Relaxed structures from a DFT study of these cases:
- an O vacancy with added NH near the interface of amorphous SiO2 on amorphous InGaZnO4
- an O vacancy near the interface of amorphous SiO2 on amorphous InGaZnO4

They can include metastable forms and reference structures, such as a clean host or a free molecule. Learned potentials proposed many of the starting structures, and made any amorphous part.

A periodic cell (Ga20HIn20NO149Si35Zn20, charge +3, net moment 1 μB), relaxed in r2SCAN:
246
Lattice="11 0 0 0 11 0 0 0 26.3236" pbc="T T T"
Si 9.329 10.09 0.11
O 4.687 10.241 0.143
O 7.635 9.961 0.199
O 6.742 1.873 0.435
O 9.804 0.534 0.532
Zn 8.863 2.123 0.521
Zn 0.45 5.76 0.518
O 1.538 7.444 0.486
O 4.654 3.711 0.578
Ga 6.258 0.136 0.69
O 2.122 2.488 0.73
O 2.014 10.376 0.81
In 5.373 5.771 0.855
O 9.547 5.995 0.955
O 6.587 7.458 1.13
O 10.004 9.014 1.156
In 8.591 7.55 1.782
Ga 0.885 8.728 1.812
Zn 2.979 3.86 1.935
O 9.066 3.264 2.079
In 1.802 0.991 2.16
O 1.055 4.734 2.176
O 5.984 10.817 2.466
O 4.236 5.423 2.618
Zn 4.547 9.406 2.566
Ga 10.672 3.63 2.824
O 2.676 8.463 2.778
O 5.942 2.861 3.113
O 10.964 7.502 3.058
Zn 7.795 2.505 3.237
O 0.662 10.245 3.176
O 3.432 10.956 3.315
O 0.459 2.061 3.378
O 3.133 2.561 3.464
O 8.104 8.537 3.559
Ga 5.474 4.522 3.716
Zn 3.63 6.997 3.664
Zn 7.407 10.303 3.701
O 6.932 5.641 3.849
Zn 0.77 5.922 3.811
In 4.971 1.231 3.95
O 8.508 0.886 4.048
Ga 2.214 9.803 4.082
O 5.066 8.268 4.203
O 10.311 4.546 4.469
In 10.572 0.633 4.619
Zn 6.797 7.453 4.697
In 9.9 8.219 4.685
O 2.353 6.186 4.931
Ga 2.486 2.193 5.146
O 6.188 10.923 5.212
In 8.303 4.929 5.287
O 4.672 4.576 5.379
O 1.624 0.595 5.483
O 7.195 3.14 5.519
O 2.606 9.073 5.682
O 9.97 9.969 5.71
O 8.56 6.952 5.776
Zn 4.999 9.402 5.876
O 4.195 1.855 5.95
In 7.809 1.171 6.109
O 0.147 7.174 6.083
Zn 10.75 3.64 6.248
Ga 3.066 4.957 6.209
O 9.918 1.86 6.315
O 1.776 3.545 6.283
Ga 1.897 7.549 6.412
Ga 5.573 3.453 6.626
O 6.181 8.058 6.841
O 9.331 4.775 7.214
In 2.049 10.529 7.277
O 6.48 4.981 7.433
O 3.125 6.455 7.378
Ga 9.873 6.645 7.354
O 6.167 1.839 7.58
Zn 5.264 6.525 7.608
Zn 9.968 9.87 7.616
O 4.23 10.121 7.578
Ga 4.556 0.938 7.707
O 7.909 10.702 7.747
O 3.923 3.957 7.816
Ga 7.428 8.829 7.939
O 1.6 8.63 8.142
O 9.15 8.178 8.207
Zn 10.275 1.699 8.305
O 0.281 0.012 8.397
O 2.805 1.294 8.397
Ga 2.337 3.09 8.387
Ga 7.821 4.172 8.512
O 0.302 6.069 8.589
O 8.465 2.366 8.736
O 0.514 3.225 8.758
Ga 7.118 0.924 9.051
In 2.045 6.931 9.301
O 4.523 7.328 9.403
O 5.176 0.61 9.643
Ga 10.705 4.667 9.618
Zn 4.728 4.34 9.721
O 6.846 9.064 9.67
O 6.502 3.737 9.849
O 8.904 5.073 9.806
In 4.826 9.504 9.944
Zn 0.916 9.664 9.917
O 3.092 3.298 10.227
N 4.083 6.334 10.261
O 7.765 0.58 10.746
In 3.238 1.21 10.69
O 2.89 10.141 10.714
O 10.358 10.306 10.86
O 1.391 8.009 10.952
In 8.415 9.518 11.013
In 7.783 2.7 11.13
O 6.503 6.574 11.124
O 9.833 2.554 11.33
O 0.473 5.016 11.286
Ga 8.132 5.939 11.283
Zn 1.84 3.705 11.648
Ga 10.586 0.938 11.7
O 9.139 7.443 11.726
O 1.33 1.648 11.789
Ga 4.974 6.699 12.027
O 4.796 8.626 12.126
O 8.211 4.477 12.449
In 0.249 7.015 12.374
O 6.165 2.498 12.457
Zn 10.224 3.958 12.67
In 2.76 9.219 12.731
O 3.742 1.159 12.769
O 7.59 9.629 12.974
O 4.741 5.208 13.069
O 2.227 7.253 13.31
O 9.918 0.221 13.351
Si 5.141 1.661 13.395
O 2.514 3.736 13.443
Zn 8.593 8.041 13.633
O 10.433 5.641 13.716
O 10.513 8.578 13.688
Ga 5.793 9.359 13.659
O 1.377 10.493 13.747
Zn 7.923 0.422 13.755
O 5.926 0.341 13.918
In 1.809 1.709 13.958
In 6.897 3.905 13.99
O 10.865 2.724 14.13
Si 3.854 4.333 14.125
Si 10.834 10.089 14.13
H 2.331 7.042 14.249
O 6.555 7.728 14.326
O 8.206 2.241 14.355
O 4.816 2.96 14.439
O 4.079 9.36 14.536
Si 9.596 2.653 15.137
Si 9.886 5.627 15.23
O 8.675 6.76 15.304
O 3.537 5.219 15.442
O 6.482 5.239 15.396
Si 7.003 6.728 15.543
O 9.212 4.188 15.563
O 10.43 10.213 15.69
O 2.356 1.879 15.882
O 0.101 5.886 16.214
Si 4.071 9.637 16.163
O 9.85 1.671 16.376
O 5.459 10.425 16.41
O 7.978 10.835 16.49
O 2.759 10.42 16.643
Si 9.57 0.105 16.73
O 6.645 7.327 16.983
O 4.183 8.274 16.998
Si 3.635 4.959 17.063
Si 2.526 0.953 17.18
O 4.435 3.586 17.163
Si 6.588 0.123 17.315
O 6.315 1.716 17.406
O 2.116 4.926 17.627
Si 0.627 5.556 17.705
Si 5.265 7.415 17.849
O 4.518 5.994 17.943
O 3.82 1.302 18.115
Si 4.998 2.408 18.081
O 1.251 1.045 18.156
O 9.989 10.766 18.234
O 0.641 7.019 18.377
O 10.606 4.559 18.473
O 6.601 10.503 18.801
Si 10.974 0.752 19.086
O 10.081 2.081 19.325
O 5.75 8.052 19.259
O 5.424 3.003 19.52
O 2.674 8.116 19.665
Si 10.353 3.603 19.765
Si 1.225 7.407 19.816
Si 5.935 9.545 19.921
O 3.162 4.01 20.375
O 4.423 9.95 20.351
O 0.422 0.076 20.466
O 0.238 8.437 20.568
O 0.687 3.537 20.658
Si 4.726 3.833 20.712
O 9.126 4.158 20.689
O 1.408 6.046 20.655
O 5.297 5.342 20.905
Si 3.403 8.839 20.927
Si 1.829 4.559 21.088
O 6.783 9.652 21.282
Si 0.694 9.775 21.375
O 4.118 7.662 21.8
O 2.261 9.61 21.773
O 4.913 3.015 22.09
Si 5.064 6.39 22.118
Si 8.829 3.969 22.269
O 7.516 3.073 22.519
O 6.532 6.948 22.46
O 2.006 4.607 22.684
O 10.863 9.896 22.734
O 6.099 0.817 22.762
Si 6.773 10.346 22.768
O 8.963 8.049 22.869
Si 6.109 2.405 22.982
O 10.169 3.384 22.96
O 8.593 5.404 23.066
O 8.342 10.606 23.111
Si 7.918 6.89 23.243
O 4.422 5.551 23.383
Si 9.475 9.504 23.412
Si 2.963 5.013 23.9
O 6.064 9.419 23.871
O 5.787 2.78 24.532
Si 10.58 3.388 24.529
O 2.344 6.302 24.69
O 0.749 2.304 24.793
O 2.99 3.67 24.829
O 7.63 6.94 24.855
O 9.732 9.472 25
O 10.909 4.87 25.149
O 2.799 9.058 25.064
O 2.985 0.885 25.169
O 9.13 3.114 25.258
Si 2.244 2.341 25.426
In 8.714 5.212 25.584
In 6.178 8.418 25.603
Si 2.731 7.535 25.665
Si 3.103 10.427 25.908
Si 5.954 3.172 26.085
O 4.287 7.254 26.142
O 6.872 4.525 26.276

A periodic cell (Ga20HIn20NO149Si35Zn20, charge +4, net moment 2 μB), relaxed in r2SCAN:
246
Lattice="11 0 0 0 11 0 0 0 26.3236" pbc="T T T"
Si 9.357 10.092 0.121
O 7.69 10.048 0.217
O 4.639 10.218 0.215
O 6.718 1.858 0.396
Zn 8.752 2.121 0.525
Zn 0.484 5.693 0.475
O 1.6 7.365 0.51
O 9.916 0.553 0.607
O 4.604 3.672 0.598
Ga 6.223 0.129 0.693
O 1.971 2.387 0.687
O 1.894 10.275 0.735
In 5.4 5.757 0.913
O 9.579 5.945 0.937
O 6.659 7.445 1.118
O 10.042 9.006 1.125
In 0.832 0.841 1.603
In 8.664 7.516 1.786
Ga 0.945 8.642 1.821
Zn 2.916 3.667 1.928
O 9.067 3.214 2.076
O 1.058 4.706 2.157
O 6.033 10.853 2.474
O 4.231 5.5 2.618
Zn 4.518 9.531 2.604
Ga 10.655 3.654 2.824
O 2.652 8.571 2.796
O 10.94 7.475 3.034
O 5.98 2.914 3.089
O 0.563 10.265 3.142
O 0.469 2.052 3.28
Zn 7.813 2.555 3.329
O 3.496 0.081 3.358
O 8.14 8.546 3.537
Zn 3.619 7.076 3.615
O 3.37 2.977 3.692
Ga 5.345 4.511 3.743
Zn 7.439 10.316 3.697
Zn 0.783 5.907 3.781
In 5.025 1.298 3.945
O 6.885 5.608 3.86
Ga 2.191 10.036 4.028
O 8.55 0.894 4.059
O 5.07 8.317 4.191
O 10.298 4.539 4.468
Zn 6.791 7.449 4.579
In 10.598 0.69 4.657
In 9.921 8.242 4.687
O 2.353 6.225 4.892
Ga 2.55 2.252 5.124
O 6.222 10.948 5.217
In 8.252 4.93 5.313
O 1.649 0.685 5.463
O 7.197 3.091 5.497
O 4.757 4.781 5.507
O 2.529 9.173 5.615
O 10.025 9.989 5.726
O 8.57 6.953 5.764
Zn 5.025 9.434 5.856
O 4.256 1.925 6.007
In 7.83 1.141 6.127
O 0.159 7.179 6.072
Zn 10.764 3.666 6.246
Ga 3.048 5.006 6.184
O 9.933 1.882 6.344
O 1.8 3.575 6.326
Ga 1.913 7.608 6.329
Ga 5.577 3.423 6.627
O 6.183 8.066 6.829
O 9.348 4.761 7.212
Zn 5.328 6.408 7.287
O 3.151 6.527 7.328
Ga 9.868 6.641 7.322
In 2.06 10.56 7.253
O 6.571 4.908 7.413
O 6.214 1.829 7.624
Zn 9.986 9.851 7.63
O 4.242 10.132 7.568
Ga 4.587 0.943 7.728
O 7.923 10.671 7.775
O 3.956 3.996 7.866
Ga 7.43 8.795 7.949
O 1.589 8.665 8.11
O 9.156 8.161 8.211
Zn 10.314 1.701 8.323
O 0.3 0.015 8.403
O 2.825 1.309 8.404
Ga 2.359 3.112 8.373
Ga 7.877 4.138 8.524
O 0.283 6.05 8.565
O 8.507 2.337 8.795
O 0.545 3.218 8.802
Ga 7.156 0.899 9.07
In 1.983 6.961 9.226
O 4.682 7.212 9.412
Ga 10.722 4.662 9.627
O 5.189 0.621 9.666
O 6.848 9.014 9.698
Zn 4.789 4.187 9.751
O 8.927 5.074 9.82
O 6.575 3.756 9.889
Zn 0.909 9.667 9.899
N 4.03 6.334 10.024
In 4.861 9.532 9.97
O 3.115 3.296 10.249
In 3.221 1.198 10.686
O 2.922 10.114 10.709
O 7.747 0.531 10.79
O 1.399 8.008 10.927
O 10.353 10.29 10.868
In 8.411 9.496 11.059
In 7.809 2.663 11.161
O 6.471 6.524 11.23
O 0.485 5.009 11.299
Ga 8.13 5.919 11.284
O 9.848 2.533 11.361
Ga 10.6 0.916 11.713
Zn 1.862 3.709 11.658
O 9.148 7.438 11.728
O 1.341 1.631 11.794
O 4.834 8.643 12.159
O 6.155 2.503 12.447
In 0.294 6.992 12.355
O 8.227 4.465 12.475
Ga 5.388 6.811 12.601
Zn 10.238 3.956 12.679
In 2.767 9.203 12.719
O 3.755 1.127 12.764
O 4.743 5.176 13.084
O 7.601 9.535 13.122
O 2.243 7.252 13.317
O 9.931 0.186 13.363
Si 5.139 1.661 13.386
O 2.526 3.718 13.452
Zn 8.727 8.025 13.634
O 10.436 5.659 13.719
O 10.602 8.564 13.699
Ga 5.758 9.453 13.685
O 1.408 10.501 13.762
O 5.959 0.361 13.916
Zn 7.97 0.36 13.881
In 1.823 1.704 13.967
In 6.919 3.84 14.004
O 10.879 2.729 14.14
Si 3.86 4.311 14.147
O 6.252 7.52 14.204
Si 10.874 10.083 14.151
H 2.307 7.064 14.264
O 8.23 2.208 14.37
O 4.814 2.928 14.453
O 4.067 9.391 14.554
Si 9.614 2.654 15.146
Si 9.837 5.642 15.208
O 8.559 6.751 15.175
O 6.458 5.14 15.433
O 3.536 5.224 15.442
O 9.193 4.192 15.543
Si 6.894 6.654 15.481
O 10.426 10.203 15.7
O 2.354 1.913 15.89
O 10.979 5.977 16.248
Si 4.048 9.664 16.185
O 9.871 1.674 16.385
O 5.466 10.415 16.412
O 7.979 10.861 16.48
O 2.739 10.456 16.643
Si 9.579 0.11 16.743
O 6.568 7.371 16.864
O 4.125 8.302 17.023
Si 3.599 4.975 17.066
Si 2.514 0.986 17.189
O 4.38 3.593 17.183
Si 6.584 0.14 17.32
O 6.292 1.73 17.393
O 2.065 4.98 17.584
Si 0.571 5.595 17.707
Si 5.235 7.437 17.825
O 4.507 6.007 17.927
O 3.811 1.305 18.128
Si 4.979 2.421 18.086
O 1.231 1.084 18.15
O 9.989 10.769 18.246
O 0.603 7.04 18.407
O 10.577 4.565 18.462
O 6.61 10.523 18.807
Si 10.969 0.769 19.094
O 5.788 8.059 19.214
O 10.057 2.085 19.328
O 5.42 3.019 19.517
O 2.669 8.082 19.687
Si 10.336 3.609 19.759
Si 1.202 7.411 19.843
Si 5.941 9.543 19.912
O 3.16 4.072 20.349
O 4.419 9.926 20.319
O 0.45 0.1 20.465
O 0.681 3.538 20.636
O 0.234 8.466 20.582
Si 4.717 3.851 20.706
O 9.105 4.164 20.678
O 1.353 6.053 20.692
O 5.329 5.343 20.92
Si 3.408 8.824 20.931
Si 1.814 4.566 21.084
O 6.758 9.636 21.295
Si 0.713 9.8 21.377
O 4.138 7.66 21.81
O 2.277 9.614 21.775
O 4.866 3.008 22.075
Si 5.078 6.383 22.137
Si 8.799 3.97 22.253
O 7.464 3.109 22.517
O 6.536 6.952 22.512
O 6.084 0.822 22.749
O 2.003 4.57 22.679
O 10.878 9.936 22.731
Si 6.769 10.357 22.771
O 10.123 3.339 22.936
O 8.978 8.074 22.898
Si 6.068 2.411 22.972
O 8.614 5.409 23.058
O 8.345 10.632 23.075
Si 7.946 6.894 23.255
O 4.418 5.522 23.38
Si 9.485 9.548 23.395
Si 2.965 4.964 23.894
O 6.097 9.456 23.924
O 5.73 2.776 24.523
Si 10.554 3.326 24.495
O 0.719 2.224 24.727
O 2.353 6.239 24.71
O 2.969 3.608 24.816
O 7.682 6.93 24.871
O 9.767 9.59 24.985
O 10.897 4.798 25.128
O 2.838 8.994 25.063
O 2.956 0.825 25.164
O 9.116 3.046 25.25
Si 2.208 2.283 25.385
In 8.705 5.164 25.585
In 6.205 8.373 25.605
Si 2.776 7.472 25.669
Si 3.077 10.372 25.913
Si 5.897 3.16 26.077
O 4.341 7.203 26.119
O 6.837 4.501 26.266

A periodic cell (Ga20HIn20NO149Si35Zn20, charge +2), relaxed in r2SCAN:
246
Lattice="11 0 0 0 11 0 0 0 26.3236" pbc="T T T"
Si 9.325 10.089 0.097
O 4.697 10.257 0.13
O 7.63 9.966 0.181
O 6.739 1.881 0.43
O 9.791 0.542 0.49
Zn 0.455 5.765 0.531
O 1.536 7.457 0.494
Zn 8.854 2.133 0.564
O 4.647 3.723 0.574
Ga 6.262 0.146 0.692
O 2.128 2.499 0.737
O 2.029 10.4 0.821
In 5.379 5.78 0.866
O 9.553 6.006 0.959
O 6.616 7.452 1.13
O 10.001 9.026 1.154
In 8.616 7.55 1.829
Ga 0.884 8.737 1.835
Zn 2.978 3.877 1.953
O 9.053 3.284 2.102
In 1.825 1.007 2.184
O 1.054 4.746 2.182
O 5.997 10.817 2.463
O 4.247 5.435 2.623
Zn 4.553 9.41 2.589
Ga 10.666 3.647 2.84
O 2.663 8.469 2.788
O 5.945 2.88 3.091
O 10.938 7.504 3.061
O 0.667 10.255 3.18
Zn 7.805 2.552 3.317
O 3.451 10.951 3.332
O 0.445 2.067 3.362
O 3.124 2.55 3.454
O 8.116 8.55 3.587
Ga 5.5 4.542 3.717
Zn 3.621 7.004 3.684
Zn 7.429 10.321 3.704
Zn 0.766 5.935 3.839
In 4.992 1.244 3.945
O 6.954 5.665 3.871
O 8.531 0.897 4.055
Ga 2.214 9.814 4.101
O 5.066 8.275 4.194
O 10.312 4.562 4.481
In 10.59 0.654 4.638
Zn 6.808 7.472 4.737
In 9.92 8.232 4.72
O 2.355 6.178 4.923
Ga 2.516 2.204 5.162
O 6.209 10.939 5.203
In 8.301 4.957 5.349
O 4.685 4.563 5.364
O 1.646 0.605 5.477
O 7.221 3.138 5.476
O 2.578 9.071 5.695
O 9.996 9.988 5.727
O 8.597 6.972 5.809
O 4.227 1.863 5.935
Zn 5.011 9.414 5.858
In 7.828 1.184 6.119
O 0.18 7.188 6.106
Ga 3.095 4.981 6.212
O 9.932 1.886 6.326
O 1.804 3.557 6.281
Zn 10.783 3.663 6.259
Ga 1.921 7.555 6.493
Ga 5.585 3.462 6.628
O 6.229 8.069 6.778
O 9.388 4.796 7.237
In 2.07 10.53 7.289
O 6.55 4.992 7.367
O 3.175 6.463 7.36
Ga 9.928 6.669 7.398
O 4.245 10.141 7.522
O 6.192 1.858 7.581
Zn 9.983 9.908 7.64
Ga 4.584 0.944 7.7
Zn 5.313 6.55 7.652
O 7.938 10.719 7.731
O 3.964 3.957 7.806
Ga 7.455 8.836 7.9
O 9.178 8.206 8.219
O 1.663 8.626 8.206
Zn 10.289 1.737 8.322
O 0.308 0.049 8.384
O 2.833 1.309 8.372
Ga 2.369 3.107 8.389
Ga 7.84 4.198 8.519
O 0.354 6.139 8.641
O 0.538 3.266 8.746
O 8.459 2.383 8.752
Ga 7.122 0.88 9.065
In 2.136 6.93 9.426
O 4.701 7.338 9.354
O 5.202 0.571 9.613
Ga 10.736 4.713 9.618
O 6.87 9.106 9.617
Zn 4.714 4.425 9.742
O 8.926 5.125 9.79
O 6.524 3.873 9.875
In 4.818 9.431 9.919
Zn 0.935 9.664 9.919
O 3.107 3.281 10.221
N 4.016 6.288 10.219
In 3.255 1.197 10.668
O 2.896 10.151 10.658
O 7.784 0.585 10.763
O 10.34 10.311 10.796
In 8.428 9.462 10.975
In 7.779 2.712 11.094
O 1.388 8.081 11.056
O 9.835 2.553 11.302
O 0.483 5.009 11.301
Ga 8.138 5.948 11.282
O 6.626 6.807 11.489
Zn 1.843 3.683 11.631
Ga 10.57 0.926 11.659
O 9.204 7.434 11.696
O 1.317 1.628 11.765
Ga 4.913 6.643 11.907
O 4.725 8.608 12.105
O 6.143 2.495 12.416
O 8.216 4.457 12.417
In 0.238 7.005 12.409
O 3.723 1.171 12.749
Zn 10.227 3.936 12.657
In 2.704 9.159 12.683
O 7.543 9.621 12.887
O 4.705 5.186 13.037
O 9.89 0.202 13.305
Si 5.128 1.659 13.37
O 2.482 3.713 13.444
O 2.189 7.21 13.37
Zn 7.886 0.436 13.593
Zn 8.53 8.036 13.591
Ga 5.757 9.338 13.607
O 10.405 5.61 13.718
O 10.452 8.565 13.715
O 1.346 10.464 13.718
O 5.907 0.332 13.88
In 1.788 1.676 13.927
In 6.867 3.932 13.936
O 10.835 2.69 14.13
Si 3.83 4.318 14.1
Si 10.799 10.08 14.108
O 8.167 2.229 14.309
H 2.304 7.001 14.306
O 4.811 2.956 14.419
O 6.611 7.853 14.451
O 4.053 9.357 14.517
Si 9.546 2.629 15.112
Si 9.863 5.594 15.23
O 6.458 5.28 15.335
O 8.683 6.742 15.338
O 3.52 5.194 15.432
O 9.169 4.162 15.552
Si 7.019 6.745 15.572
O 10.423 10.244 15.673
O 2.366 1.832 15.849
Si 4.066 9.62 16.138
O 0.094 5.819 16.208
O 9.778 1.672 16.378
O 5.426 10.448 16.398
O 7.958 10.79 16.519
Si 9.541 0.099 16.72
O 2.75 10.379 16.662
Si 3.624 4.935 17.048
O 4.218 8.255 16.969
O 6.665 7.247 17.054
Si 2.523 0.925 17.158
O 4.448 3.575 17.152
Si 6.567 0.105 17.311
O 6.317 1.702 17.424
O 2.107 4.873 17.624
Si 0.623 5.512 17.696
O 4.474 5.981 17.949
Si 5.258 7.386 17.856
O 1.243 1.049 18.13
O 3.807 1.294 18.103
Si 4.991 2.392 18.073
O 9.988 10.755 18.219
O 0.645 6.985 18.354
O 10.602 4.536 18.49
O 6.556 10.48 18.799
Si 10.977 0.735 19.064
O 10.082 2.057 19.337
O 5.707 8.031 19.279
O 5.401 2.985 19.521
O 2.658 8.097 19.658
Si 10.348 3.578 19.778
Si 1.209 7.385 19.795
Si 5.902 9.528 19.924
O 0.441 0.051 20.438
O 3.145 3.999 20.39
O 4.394 9.937 20.369
O 0.215 8.416 20.54
O 1.384 6.032 20.648
O 0.674 3.52 20.684
Si 4.71 3.815 20.713
O 9.115 4.128 20.698
O 5.288 5.322 20.906
Si 3.381 8.812 20.928
Si 1.813 4.553 21.1
O 6.759 9.645 21.281
Si 0.674 9.75 21.354
O 4.098 7.636 21.798
O 2.231 9.566 21.779
O 4.902 2.999 22.092
Si 5.056 6.374 22.115
Si 8.818 3.951 22.279
O 6.524 6.936 22.447
O 7.505 3.054 22.528
O 1.993 4.627 22.694
O 10.832 9.89 22.703
O 6.08 0.803 22.776
Si 6.75 10.33 22.77
O 8.95 8.035 22.857
Si 6.095 2.393 22.991
O 10.155 3.372 22.98
O 8.58 5.392 23.059
O 8.32 10.591 23.113
Si 7.905 6.877 23.237
O 4.42 5.541 23.386
Si 9.457 9.491 23.404
Si 2.956 5.022 23.909
O 6.048 9.392 23.865
O 5.771 2.78 24.535
Si 10.574 3.392 24.549
O 2.352 6.316 24.699
O 0.746 2.311 24.805
O 2.982 3.677 24.83
O 7.621 6.933 24.846
O 9.727 9.456 24.99
O 2.799 9.07 25.074
O 2.985 0.897 25.166
O 10.91 4.88 25.15
O 9.131 3.124 25.289
Si 2.242 2.349 25.438
In 8.711 5.221 25.601
In 6.188 8.422 25.618
Si 2.734 7.549 25.68
Si 3.109 10.442 25.915
Si 5.948 3.179 26.087
O 4.29 7.269 26.158
O 6.866 4.532 26.269

A periodic cell (Ga20HIn20NO149Si35Zn20, charge +3, net moment 1 μB), relaxed in r2SCAN:
246
Lattice="11 0 0 0 11 0 0 0 26.3236" pbc="T T T"
Si 9.349 10.078 0.127
O 7.681 10.047 0.198
O 4.66 10.227 0.163
O 6.717 1.859 0.388
Zn 0.474 5.695 0.498
O 1.586 7.372 0.507
O 9.907 0.543 0.604
Zn 8.751 2.119 0.551
O 4.592 3.666 0.588
Ga 6.222 0.132 0.697
O 1.962 2.385 0.684
O 1.916 10.285 0.738
In 5.387 5.761 0.904
O 9.57 5.959 0.947
O 6.658 7.442 1.119
O 10.024 8.993 1.136
In 0.83 0.831 1.604
In 8.651 7.503 1.846
Zn 2.919 3.657 1.94
Ga 0.944 8.63 1.851
O 9.056 3.238 2.08
O 1.06 4.706 2.16
O 6.047 10.842 2.471
O 4.264 5.489 2.626
Zn 4.561 9.494 2.667
Ga 10.651 3.661 2.831
O 2.651 8.544 2.808
O 10.929 7.46 3.048
O 6.002 2.923 3.071
O 0.574 10.25 3.136
O 0.436 2.042 3.258
O 3.538 0.023 3.385
Zn 7.834 2.577 3.375
O 3.343 2.872 3.649
Zn 3.625 7.054 3.645
O 8.149 8.553 3.582
Ga 5.439 4.543 3.731
Zn 7.455 10.329 3.713
Zn 0.793 5.9 3.813
In 5.018 1.318 3.937
O 6.955 5.649 3.873
Ga 2.196 10.021 4.038
O 8.566 0.903 4.071
O 5.082 8.292 4.213
O 10.309 4.547 4.476
In 10.61 0.701 4.674
Zn 6.818 7.465 4.692
In 9.95 8.246 4.72
O 2.364 6.206 4.896
Ga 2.563 2.255 5.15
O 6.237 10.965 5.211
O 4.772 4.702 5.446
In 8.275 4.957 5.376
O 1.655 0.68 5.455
O 7.23 3.115 5.489
O 2.5 9.165 5.631
O 10.042 10.001 5.74
O 8.616 6.974 5.813
Zn 5.046 9.445 5.846
O 4.265 1.905 5.994
In 7.84 1.167 6.14
O 0.195 7.191 6.107
Ga 3.112 5.012 6.197
O 9.95 1.907 6.347
O 1.822 3.589 6.315
Zn 10.803 3.688 6.26
Ga 1.95 7.596 6.387
Ga 5.588 3.457 6.649
O 6.242 8.084 6.798
O 9.404 4.784 7.251
O 3.208 6.538 7.303
In 2.07 10.56 7.255
O 6.609 4.962 7.391
Ga 9.92 6.672 7.375
Zn 5.35 6.498 7.518
O 4.255 10.136 7.534
O 6.233 1.848 7.607
Zn 9.991 9.901 7.649
Ga 4.607 0.951 7.703
O 3.989 4.007 7.825
O 7.948 10.699 7.779
Ga 7.467 8.819 7.939
O 9.191 8.199 8.239
O 1.659 8.668 8.181
Zn 10.338 1.743 8.328
O 0.325 0.05 8.394
O 2.851 1.319 8.387
Ga 2.418 3.135 8.394
Ga 7.872 4.147 8.535
O 0.308 6.138 8.65
O 8.516 2.345 8.793
O 0.586 3.258 8.801
Ga 7.143 0.899 9.087
O 4.761 7.261 9.341
In 2.058 6.972 9.353
O 5.216 0.567 9.621
Ga 10.744 4.695 9.627
O 6.859 9.039 9.672
Zn 4.804 4.442 9.837
O 8.934 5.063 9.839
In 4.806 9.44 9.828
O 6.544 3.732 9.857
N 4.006 6.29 9.924
Zn 0.929 9.685 9.893
O 3.164 3.296 10.243
In 3.28 1.199 10.656
O 2.934 10.134 10.668
O 7.756 0.553 10.814
O 10.337 10.301 10.816
O 1.385 8.092 11.04
In 8.408 9.492 11.023
In 7.811 2.694 11.135
O 6.479 6.488 11.235
O 0.493 5.007 11.319
Ga 8.145 5.918 11.298
O 9.85 2.536 11.357
Zn 1.878 3.691 11.62
Ga 10.601 0.913 11.673
O 9.152 7.436 11.734
O 1.345 1.62 11.768
O 4.799 8.61 12.143
O 6.162 2.504 12.446
In 0.286 6.984 12.391
O 8.235 4.459 12.484
Ga 5.362 6.808 12.567
O 3.752 1.143 12.746
Zn 10.255 3.94 12.677
In 2.723 9.155 12.65
O 4.723 5.172 13.069
O 7.569 9.528 13.073
O 9.922 0.174 13.321
Si 5.134 1.665 13.374
O 2.507 3.71 13.439
O 2.23 7.221 13.366
Zn 8.693 8.033 13.621
Ga 5.723 9.45 13.638
Zn 7.951 0.385 13.721
O 10.425 5.639 13.73
O 10.568 8.556 13.729
O 1.395 10.482 13.738
O 5.948 0.357 13.896
In 1.819 1.683 13.931
In 6.914 3.837 13.997
Si 3.841 4.306 14.128
Si 10.858 10.083 14.134
O 10.867 2.709 14.152
O 6.239 7.517 14.187
H 2.31 7.042 14.312
O 8.214 2.189 14.361
O 4.803 2.929 14.445
O 4.047 9.402 14.531
Si 9.591 2.638 15.142
Si 9.806 5.628 15.207
O 8.537 6.743 15.167
O 6.436 5.137 15.424
O 3.517 5.215 15.43
O 9.161 4.178 15.538
Si 6.871 6.652 15.461
O 10.42 10.237 15.685
O 2.344 1.897 15.864
Si 4.03 9.663 16.156
O 10.941 5.959 16.258
O 9.829 1.684 16.406
O 5.441 10.418 16.413
O 7.964 10.836 16.514
O 2.72 10.444 16.639
Si 9.558 0.111 16.739
O 6.549 7.364 16.851
O 4.105 8.297 16.994
Si 3.582 4.972 17.051
Si 2.501 0.98 17.168
O 4.367 3.593 17.179
Si 6.565 0.136 17.315
O 6.28 1.73 17.383
O 2.048 4.971 17.575
Si 0.552 5.58 17.706
Si 5.213 7.438 17.803
O 4.482 6.01 17.916
O 1.227 1.094 18.142
O 3.797 1.301 18.111
Si 4.965 2.416 18.072
O 9.996 10.757 18.236
O 0.587 7.026 18.405
O 10.57 4.548 18.475
O 6.571 10.538 18.812
Si 10.97 0.758 19.083
O 5.76 8.064 19.195
O 10.052 2.067 19.34
O 5.402 3.007 19.51
O 2.652 8.073 19.684
Si 10.327 3.591 19.769
Si 1.188 7.399 19.838
Si 5.916 9.542 19.906
O 4.398 9.917 20.333
O 3.145 4.056 20.352
O 0.457 0.082 20.451
O 0.217 8.45 20.581
O 0.669 3.525 20.652
Si 4.703 3.835 20.703
O 9.094 4.146 20.683
O 1.341 6.041 20.686
O 5.314 5.326 20.916
Si 3.392 8.807 20.934
Si 1.802 4.556 21.088
O 6.747 9.63 21.282
Si 0.699 9.785 21.373
O 4.125 7.64 21.805
O 2.259 9.587 21.783
O 4.857 2.99 22.07
Si 5.07 6.368 22.134
Si 8.786 3.962 22.261
O 7.453 3.097 22.519
O 6.53 6.938 22.493
O 1.995 4.577 22.681
O 10.859 9.931 22.722
O 6.074 0.808 22.75
Si 6.759 10.341 22.763
O 10.109 3.337 22.948
O 8.966 8.065 22.901
Si 6.056 2.397 22.974
O 8.601 5.404 23.052
O 8.333 10.621 23.072
Si 7.93 6.886 23.257
O 4.413 5.511 23.38
Si 9.473 9.538 23.399
Si 2.956 4.968 23.898
O 6.093 9.421 23.901
O 5.716 2.767 24.52
Si 10.542 3.332 24.509
O 0.709 2.231 24.726
O 2.349 6.249 24.705
O 2.957 3.612 24.815
O 7.66 6.921 24.868
O 9.764 9.582 24.986
O 10.886 4.805 25.136
O 2.83 9 25.058
O 2.949 0.83 25.151
O 9.108 3.049 25.269
Si 2.199 2.285 25.387
In 8.695 5.171 25.608
In 6.201 8.39 25.62
Si 2.765 7.482 25.672
Si 3.084 10.38 25.907
Si 5.888 3.156 26.076
O 4.33 7.211 26.119
O 6.821 4.503 26.254
